Relaxed structures from a DFT study of ZrCp2Me2 adsorbed on bare Cu(111)

They can include metastable forms and reference structures, such as a clean host or a free molecule. Learned potentials proposed many of the starting structures, and made any amorphous part.

A slab (C12Cu64H16Zr), relaxed in r2SCAN+rVV10 with the first 32 atoms held:
93
Lattice="10.07 0 0 -5.035 8.7209 0 0 0 27" pbc="T T F"
Cu 0 1.454 5
Cu 2.518 1.454 5
Cu 5.035 1.454 5
Cu 7.553 1.454 5
Cu -1.259 3.634 5
Cu 1.259 3.634 5
Cu 3.776 3.634 5
Cu 6.294 3.634 5
Cu -2.518 5.814 5
Cu 0 5.814 5
Cu 2.518 5.814 5
Cu 5.035 5.814 5
Cu -3.776 7.994 5
Cu -1.259 7.994 5
Cu 1.259 7.994 5
Cu 3.776 7.994 5
Cu 1.259 0.727 7.056
Cu 3.776 0.727 7.056
Cu 6.294 0.727 7.056
Cu 8.811 0.727 7.056
Cu 0 2.907 7.056
Cu 2.518 2.907 7.056
Cu 5.035 2.907 7.056
Cu 7.553 2.907 7.056
Cu -1.259 5.087 7.056
Cu 1.259 5.087 7.056
Cu 3.776 5.087 7.056
Cu 6.294 5.087 7.056
Cu -2.518 7.267 7.056
Cu 0 7.267 7.056
Cu 2.518 7.267 7.056
Cu 5.035 7.267 7.056
Cu 2.481 0.021 9.098
Cu 4.999 0.022 9.099
Cu 7.516 0.017 9.091
Cu 10.032 0.021 9.093
Cu 1.224 2.202 9.097
Cu 3.738 2.203 9.096
Cu 6.256 2.201 9.09
Cu 8.777 2.215 9.114
Cu -0.046 4.377 9.119
Cu 2.481 4.383 9.095
Cu 4.996 4.385 9.089
Cu 7.528 4.374 9.112
Cu -1.293 6.563 9.093
Cu 1.225 6.561 9.095
Cu 3.738 6.562 9.094
Cu 6.253 6.563 9.088
Cu -0.034 1.466 11.116
Cu 2.477 1.478 11.134
Cu 4.984 1.48 11.128
Cu 7.496 1.466 11.096
Cu 1.234 3.658 11.122
Cu 3.732 3.662 11.135
Cu 6.227 3.658 11.105
Cu 2.475 5.841 11.132
Cu 4.986 5.84 11.123
Cu -2.57 5.861 11.096
Cu -0.039 5.858 11.117
Cu -3.823 8.022 11.131
Cu -1.305 8.026 11.134
Cu 1.213 8.02 11.134
Cu 3.732 8.018 11.127
Cu -1.294 3.661 11.221
H 7.954 3.633 13.011
H 7.588 1.07 13.61
H -0.604 2.796 13.625
H -0.702 4.615 13.638
H -3.044 6.03 13.557
C -1.248 3.673 13.712
H 5.172 2.164 13.999
H 4.812 4.901 14.544
C 7.14 1.289 14.572
C -3.242 5.837 14.606
C 5.867 1.871 14.776
C 5.661 5.235 15.125
Zr 7.495 3.59 15.604
H -1.395 6.574 15.601
C -2.38 6.136 15.683
C 7.724 1.051 15.833
H 8.705 0.635 16.008
C 5.659 1.972 16.175
C 5.799 5.177 16.537
H 4.773 2.359 16.655
C 6.809 1.469 16.826
C -3.02 5.739 16.878
H -0.29 2.704 16.996
H -0.352 4.475 17.127
C -0.948 3.559 17.184
H 5.069 4.79 17.232
H 6.968 1.425 17.892
H -2.614 5.828 17.874
H -1.306 3.466 18.215

A slab (C12Cu64H16Zr), relaxed in r2SCAN+rVV10 with the first 32 atoms held:
93
Lattice="10.07 0 0 -5.035 8.7209 0 0 0 27" pbc="T T F"
Cu 0 1.454 5
Cu 2.518 1.454 5
Cu 5.035 1.454 5
Cu 7.553 1.454 5
Cu -1.259 3.634 5
Cu 1.259 3.634 5
Cu 3.776 3.634 5
Cu 6.294 3.634 5
Cu -2.518 5.814 5
Cu 0 5.814 5
Cu 2.518 5.814 5
Cu 5.035 5.814 5
Cu -3.776 7.994 5
Cu -1.259 7.994 5
Cu 1.259 7.994 5
Cu 3.776 7.994 5
Cu 1.259 0.727 7.056
Cu 3.776 0.727 7.056
Cu 6.294 0.727 7.056
Cu 8.811 0.727 7.056
Cu 0 2.907 7.056
Cu 2.518 2.907 7.056
Cu 5.035 2.907 7.056
Cu 7.553 2.907 7.056
Cu -1.259 5.087 7.056
Cu 1.259 5.087 7.056
Cu 3.776 5.087 7.056
Cu 6.294 5.087 7.056
Cu -2.518 7.267 7.056
Cu 0 7.267 7.056
Cu 2.518 7.267 7.056
Cu 5.035 7.267 7.056
Cu 2.482 0.021 9.097
Cu 4.998 0.021 9.094
Cu 7.515 0.02 9.093
Cu 10.034 0.022 9.098
Cu 1.222 2.201 9.099
Cu 3.74 2.198 9.091
Cu 6.256 2.197 9.088
Cu 8.775 2.201 9.098
Cu -0.036 4.384 9.096
Cu 2.48 4.382 9.091
Cu 4.997 4.397 9.111
Cu 7.518 4.384 9.091
Cu -1.295 6.565 9.094
Cu 1.22 6.565 9.089
Cu 3.753 6.558 9.116
Cu 6.247 6.559 9.118
Cu -0.046 1.486 11.136
Cu 2.473 1.482 11.137
Cu 4.988 1.478 11.126
Cu 7.507 1.479 11.13
Cu 3.719 3.646 11.105
Cu 6.26 3.646 11.094
Cu -1.3 3.66 11.13
Cu 1.209 3.66 11.129
Cu -2.544 5.84 11.116
Cu -0.046 5.843 11.132
Cu 2.454 5.84 11.101
Cu -3.815 8.04 11.122
Cu -1.302 8.024 11.132
Cu 1.211 8.024 11.127
Cu 3.724 8.039 11.118
Cu 4.997 5.85 11.222
H 4.646 5.142 13.026
H 6.431 3.285 13.549
H 6.175 5.944 13.636
H 2.223 5.969 13.644
C 5.089 5.886 13.729
H 4.604 6.861 13.656
H 2.091 3.319 14.021
H 4.4 1.786 14.441
C 6.152 3.15 14.588
C 2.22 5.465 14.604
C 2.155 4.066 14.802
C 5.076 2.364 15.057
Zr 4.435 4.724 15.619
C 6.792 3.737 15.7
H -2.439 4.415 15.66
C 2.285 6.087 15.867
H 2.367 7.149 16.047
C 2.16 3.828 16.2
C 5.064 2.455 16.475
H 2.097 2.861 16.675
C 6.128 3.3 16.868
C 2.244 5.077 16.856
H 4.38 1.951 17.139
H 4.692 7.127 17.085
C 5.159 6.147 17.231
H 6.245 6.267 17.158
H 6.375 3.581 17.879
H 2.287 5.234 17.923
H 4.935 5.832 18.255

A slab (C12Cu64H16Zr), relaxed in r2SCAN+rVV10 with the first 32 atoms held:
93
Lattice="10.07 0 0 -5.035 8.7209 0 0 0 27" pbc="T T F"
Cu 0 1.454 5
Cu 2.518 1.454 5
Cu 5.035 1.454 5
Cu 7.553 1.454 5
Cu -1.259 3.634 5
Cu 1.259 3.634 5
Cu 3.776 3.634 5
Cu 6.294 3.634 5
Cu -2.518 5.814 5
Cu 0 5.814 5
Cu 2.518 5.814 5
Cu 5.035 5.814 5
Cu -3.776 7.994 5
Cu -1.259 7.994 5
Cu 1.259 7.994 5
Cu 3.776 7.994 5
Cu 1.259 0.727 7.056
Cu 3.776 0.727 7.056
Cu 6.294 0.727 7.056
Cu 8.811 0.727 7.056
Cu 0 2.907 7.056
Cu 2.518 2.907 7.056
Cu 5.035 2.907 7.056
Cu 7.553 2.907 7.056
Cu -1.259 5.087 7.056
Cu 1.259 5.087 7.056
Cu 3.776 5.087 7.056
Cu 6.294 5.087 7.056
Cu -2.518 7.267 7.056
Cu 0 7.267 7.056
Cu 2.518 7.267 7.056
Cu 5.035 7.267 7.056
Cu 2.478 0.02 9.094
Cu 4.996 0.021 9.1
Cu 7.517 0.019 9.098
Cu 10.034 0.018 9.093
Cu 1.222 2.195 9.087
Cu 3.74 2.201 9.095
Cu 6.255 2.202 9.099
Cu 8.773 2.206 9.111
Cu -0.044 4.377 9.106
Cu 2.485 4.386 9.093
Cu 4.999 4.383 9.094
Cu 7.52 4.376 9.112
Cu -1.3 6.564 9.091
Cu 1.228 6.563 9.097
Cu 3.738 6.56 9.103
Cu 6.254 6.561 9.092
Cu -0.036 1.464 11.116
Cu 2.475 1.476 11.131
Cu 4.982 1.481 11.14
Cu 7.495 1.472 11.123
Cu 1.232 3.649 11.086
Cu 3.735 3.656 11.132
Cu 6.233 3.659 11.127
Cu 2.477 5.839 11.143
Cu 4.992 5.839 11.134
Cu -2.573 5.853 11.122
Cu -0.055 5.855 11.092
Cu -3.822 8.019 11.137
Cu -1.313 8.026 11.129
Cu 1.21 8.031 11.128
Cu 3.733 8.021 11.127
Cu -1.31 3.654 11.18
H -1.422 4.22 13.206
H -0.15 2.913 13.267
H 1.893 5.339 13.384
H 0.53 6.515 13.381
C -0.958 3.418 13.817
C 1.283 6.013 14.012
H 8.342 2.684 14.067
H 2.309 2.681 14.157
H -1.985 6.752 14.17
H 1.947 6.789 14.405
C 2.004 2.955 15.16
C -1.757 6.386 15.164
H 6.98 4.617 15.349
Zr 0.11 4.654 15.41
H 0.406 1.475 15.607
H 3.299 4.708 15.598
C -2.335 5.255 15.782
C 0.994 2.324 15.921
C 2.522 4.029 15.916
H -0.192 7.804 15.859
C -0.804 6.937 16.051
C -1.728 5.092 17.049
C 0.874 3.019 17.146
C 1.819 4.079 17.142
C -0.781 6.137 17.216
H -1.959 4.321 17.769
H 0.195 2.777 17.95
H 1.987 4.784 17.942
H -0.165 6.301 18.088

A slab (C12Cu64H16Zr), relaxed in r2SCAN+rVV10 with the first 32 atoms held:
93
Lattice="10.07 0 0 -5.035 8.7209 0 0 0 27" pbc="T T F"
Cu 0 1.454 5
Cu 2.518 1.454 5
Cu 5.035 1.454 5
Cu 7.553 1.454 5
Cu -1.259 3.634 5
Cu 1.259 3.634 5
Cu 3.776 3.634 5
Cu 6.294 3.634 5
Cu -2.518 5.814 5
Cu 0 5.814 5
Cu 2.518 5.814 5
Cu 5.035 5.814 5
Cu -3.776 7.994 5
Cu -1.259 7.994 5
Cu 1.259 7.994 5
Cu 3.776 7.994 5
Cu 1.259 0.727 7.056
Cu 3.776 0.727 7.056
Cu 6.294 0.727 7.056
Cu 8.811 0.727 7.056
Cu 0 2.907 7.056
Cu 2.518 2.907 7.056
Cu 5.035 2.907 7.056
Cu 7.553 2.907 7.056
Cu -1.259 5.087 7.056
Cu 1.259 5.087 7.056
Cu 3.776 5.087 7.056
Cu 6.294 5.087 7.056
Cu -2.518 7.267 7.056
Cu 0 7.267 7.056
Cu 2.518 7.267 7.056
Cu 5.035 7.267 7.056
Cu 2.478 0.018 9.089
Cu 4.997 0.022 9.097
Cu 7.517 0.019 9.093
Cu 10.033 0.018 9.092
Cu 1.222 2.204 9.098
Cu 3.741 2.2 9.094
Cu 6.255 2.2 9.096
Cu 8.772 2.203 9.101
Cu -0.038 4.38 9.127
Cu 2.478 4.378 9.1
Cu 4.999 4.384 9.09
Cu 7.518 4.379 9.102
Cu -1.295 6.56 9.098
Cu 1.219 6.561 9.099
Cu 3.741 6.561 9.092
Cu 6.254 6.562 9.091
Cu -0.048 1.463 11.108
Cu 2.48 1.469 11.118
Cu 4.987 1.479 11.136
Cu 7.495 1.471 11.12
Cu -1.323 3.649 11.149
Cu 1.23 3.648 11.144
Cu 3.741 3.656 11.121
Cu 6.235 3.657 11.124
Cu -2.576 5.847 11.113
Cu 2.48 5.846 11.111
Cu 4.987 5.839 11.13
Cu -0.049 5.861 11.138
Cu -3.824 8.019 11.131
Cu -1.31 8.029 11.125
Cu 1.213 8.028 11.125
Cu 3.729 8.018 11.132
C 0.724 3.349 13.838
H -1.296 2.403 13.895
H 1.386 2.497 13.856
C -0.695 3.301 13.852
C -1.183 4.63 13.881
C 1.112 4.711 13.874
H -2.222 4.923 13.922
H 2.128 5.081 13.876
C -0.069 5.506 13.9
H -0.108 6.585 13.93
H 0.158 1.473 16.097
Zr 0.027 4.292 16.122
H 7.454 3.307 16.165
H 2.7 5.998 16.196
H 0.428 7.429 16.316
H 1.802 2.013 16.439
H -2.751 5.018 16.572
C 0.747 2.21 16.655
C -2.148 4.119 16.733
C 1.874 5.822 16.869
C 0.675 6.577 16.932
H 0.594 2.032 17.724
H -2.211 3.872 17.798
C 1.806 4.814 17.856
C -0.128 6.034 17.959
H 2.557 4.065 18.051
H -1.108 6.379 18.247
C 0.566 4.94 18.521
H 0.2 4.293 19.304

A slab (C12Cu64H16Zr), relaxed in rev-vdW-DF2 with the first 32 atoms held:
93
Lattice="10.204 0 0 -5.102 8.8369 0 0 0 27.3591" pbc="T T F"
Cu 0 1.473 5.066
Cu 2.551 1.473 5.066
Cu 5.102 1.473 5.066
Cu 7.653 1.473 5.066
Cu -1.276 3.682 5.066
Cu 1.276 3.682 5.066
Cu 3.826 3.682 5.066
Cu 6.378 3.682 5.066
Cu -2.551 5.891 5.066
Cu 0 5.891 5.066
Cu 2.551 5.891 5.066
Cu 5.102 5.891 5.066
Cu -3.826 8.1 5.066
Cu -1.276 8.1 5.066
Cu 1.276 8.1 5.066
Cu 3.826 8.1 5.066
Cu 1.276 0.737 7.15
Cu 3.826 0.737 7.15
Cu 6.378 0.737 7.15
Cu 8.928 0.737 7.15
Cu 0 2.946 7.15
Cu 2.551 2.946 7.15
Cu 5.102 2.946 7.15
Cu 7.653 2.946 7.15
Cu -1.276 5.155 7.15
Cu 1.276 5.155 7.15
Cu 3.826 5.155 7.15
Cu 6.378 5.155 7.15
Cu -2.551 7.364 7.15
Cu 0 7.364 7.15
Cu 2.552 7.364 7.15
Cu 5.102 7.364 7.15
Cu 2.519 0.019 9.217
Cu 5.07 0.02 9.219
Cu 7.621 0.014 9.209
Cu 10.172 0.017 9.211
Cu 1.246 2.229 9.214
Cu 3.794 2.229 9.217
Cu 6.343 2.229 9.209
Cu 8.899 2.239 9.228
Cu -0.039 4.434 9.232
Cu 2.521 4.439 9.214
Cu 5.069 4.44 9.21
Cu 7.632 4.431 9.23
Cu -1.305 6.648 9.212
Cu 1.247 6.647 9.214
Cu 3.795 6.646 9.214
Cu 6.342 6.647 9.209
Cu 7.605 1.483 11.244
Cu -0.025 1.479 11.259
Cu 2.52 1.493 11.283
Cu 5.062 1.496 11.283
Cu -1.298 3.703 11.347
Cu 1.26 3.703 11.266
Cu 3.793 3.706 11.287
Cu 6.325 3.702 11.261
Cu -2.594 5.93 11.25
Cu -0.031 5.931 11.264
Cu 2.517 5.915 11.281
Cu 5.064 5.914 11.277
Cu -3.864 8.122 11.283
Cu -1.314 8.127 11.285
Cu 1.238 8.123 11.283
Cu 3.791 8.121 11.277
H -1.971 3.573 13.242
H 7.916 1.031 13.831
H -0.386 2.815 13.793
H -0.582 4.634 13.821
C -1.081 3.66 13.918
H -2.983 5.891 13.87
H 5.508 1.939 14.624
C 7.607 1.202 14.863
C -3.115 5.694 14.934
H 5.128 4.621 14.986
C 6.34 1.685 15.28
C 5.991 5.016 15.52
H -1.261 6.562 15.832
Zr 7.953 3.501 15.908
H 9.429 0.634 16.023
C 8.398 0.982 16.015
C -2.216 6.056 15.968
C 6.347 1.745 16.703
C 6.208 4.975 16.928
C 7.62 1.311 17.154
H 0.176 2.767 17.167
H 0.023 4.548 17.249
C -2.764 5.623 17.201
H 5.515 2.052 17.331
C -0.518 3.597 17.382
H 5.535 4.546 17.666
H 7.948 1.255 18.189
H -2.31 5.749 18.18
H -0.796 3.521 18.446

A slab (C12Cu64H16Zr), relaxed in vdW-DF2 with the first 32 atoms held:
93
Lattice="10.6168 0 0 -5.3084 9.1944 0 0 0 28.4661" pbc="T T F"
Cu 0 1.533 5.271
Cu 2.655 1.533 5.271
Cu 5.308 1.533 5.271
Cu 7.963 1.533 5.271
Cu -1.327 3.831 5.271
Cu 1.327 3.831 5.271
Cu 3.981 3.831 5.271
Cu 6.636 3.831 5.271
Cu -2.655 6.13 5.271
Cu 0 6.13 5.271
Cu 2.655 6.13 5.271
Cu 5.308 6.13 5.271
Cu -3.981 8.428 5.271
Cu -1.327 8.428 5.271
Cu 1.327 8.428 5.271
Cu 3.981 8.428 5.271
Cu 1.327 0.766 7.439
Cu 3.981 0.766 7.439
Cu 6.636 0.766 7.439
Cu 9.289 0.766 7.439
Cu 0 3.065 7.439
Cu 2.655 3.065 7.439
Cu 5.308 3.065 7.439
Cu 7.963 3.065 7.439
Cu -1.327 5.363 7.439
Cu 1.327 5.363 7.439
Cu 3.981 5.363 7.439
Cu 6.636 5.363 7.439
Cu -2.655 7.662 7.439
Cu 0 7.662 7.439
Cu 2.655 7.662 7.439
Cu 5.308 7.662 7.439
Cu 2.631 0.015 9.59
Cu 5.285 0.013 9.588
Cu 7.94 0.01 9.585
Cu 10.594 0.014 9.587
Cu 1.305 2.313 9.591
Cu 3.956 2.313 9.587
Cu 6.611 2.311 9.581
Cu 9.27 2.316 9.591
Cu -0.023 4.611 9.596
Cu 2.63 4.612 9.588
Cu 5.283 4.613 9.581
Cu 7.944 4.61 9.588
Cu -1.347 6.912 9.585
Cu 1.306 6.91 9.589
Cu 3.956 6.91 9.588
Cu 6.61 6.912 9.583
Cu -0.02 1.543 11.742
Cu 2.633 1.547 11.749
Cu 5.283 1.548 11.736
Cu 7.939 1.543 11.722
Cu 1.311 3.845 11.746
Cu 3.959 3.846 11.744
Cu 6.607 3.846 11.721
Cu 2.632 6.144 11.748
Cu 5.283 6.144 11.735
Cu -2.679 6.152 11.721
Cu -0.02 6.151 11.742
Cu -4.005 8.444 11.746
Cu -1.35 8.445 11.747
Cu 1.304 8.443 11.745
Cu 3.959 8.442 11.746
Cu -1.348 3.847 11.757
H -1.587 3.914 14.173
H 7.993 1.369 14.603
H -2.847 6.38 14.569
H 5.498 2.382 14.667
H 5.343 5.225 14.747
C -1.224 3.931 15.214
H -0.631 4.844 15.341
H -0.572 3.061 15.351
C 7.399 1.537 15.489
C 6.086 2.085 15.524
C -3.392 6.187 15.481
C 5.948 5.566 15.575
Zr 7.569 3.872 16.655
C 7.797 1.259 16.824
C -2.955 6.499 16.796
C 5.667 2.131 16.888
C 5.591 5.509 16.957
H 8.75 0.856 17.13
H -2.014 6.958 17.057
H 4.706 2.468 17.244
H 4.667 5.121 17.357
C 6.725 1.618 17.689
C 6.65 6.089 17.708
H -1.234 3.025 18.711
C -1.899 3.895 18.657
H -1.287 4.802 18.718
H 6.72 1.526 18.764
H 6.686 6.19 18.78
H 8.075 3.872 19.544

The free adsorbate (C12H16Zr), relaxed in rev-vdW-DF2:
29
C12H16Zr
Zr -0.045 0.13 -0.011
C -0.523 -1.778 1.555
C 0.778 -1.301 1.885
C 0.639 -0.004 2.44
C -0.739 0.324 2.444
C -1.458 -0.773 1.907
H -0.759 -2.749 1.128
H 1.71 -1.844 1.756
H 1.448 0.635 2.782
H -1.168 1.267 2.772
H -2.535 -0.824 1.77
C 1.584 -1.277 -1.308
C 0.285 -1.757 -1.638
C -0.378 -0.748 -2.379
C 0.503 0.355 -2.499
C 1.718 0.027 -1.847
H 2.347 -1.823 -0.758
H -0.119 -2.734 -1.385
H -1.391 -0.8 -2.768
H 0.275 1.303 -2.98
H 2.588 0.67 -1.758
C 1.063 2.101 0.283
H 0.569 2.68 1.081
H 1.01 2.688 -0.65
H 2.128 2.015 0.553
C -2.116 0.93 -0.528
H -2.887 0.168 -0.729
H -2.046 1.568 -1.426
H -2.483 1.552 0.307

The free adsorbate (C12H16Zr), relaxed in vdW-DF2:
29
C12H16Zr
Zr -0.051 0.147 -0.012
C -0.549 -1.799 1.613
C 0.762 -1.335 1.943
C 0.637 -0.036 2.506
C -0.742 0.307 2.517
C -1.476 -0.784 1.976
H -0.794 -2.761 1.192
H 1.681 -1.886 1.813
H 1.447 0.586 2.851
H -1.159 1.24 2.862
H -2.545 -0.827 1.85
C 1.621 -1.286 -1.363
C 0.321 -1.782 -1.69
C -0.353 -0.78 -2.44
C 0.52 0.334 -2.569
C 1.742 0.019 -1.914
H 2.385 -1.82 -0.821
H -0.068 -2.756 -1.438
H -1.356 -0.847 -2.831
H 0.29 1.264 -3.064
H 2.603 0.663 -1.836
C 1.04 2.16 0.281
H 0.555 2.728 1.083
H 0.98 2.748 -0.641
H 2.099 2.063 0.541
C -2.135 0.99 -0.536
H -2.895 0.224 -0.726
H -2.065 1.613 -1.434
H -2.496 1.615 0.287
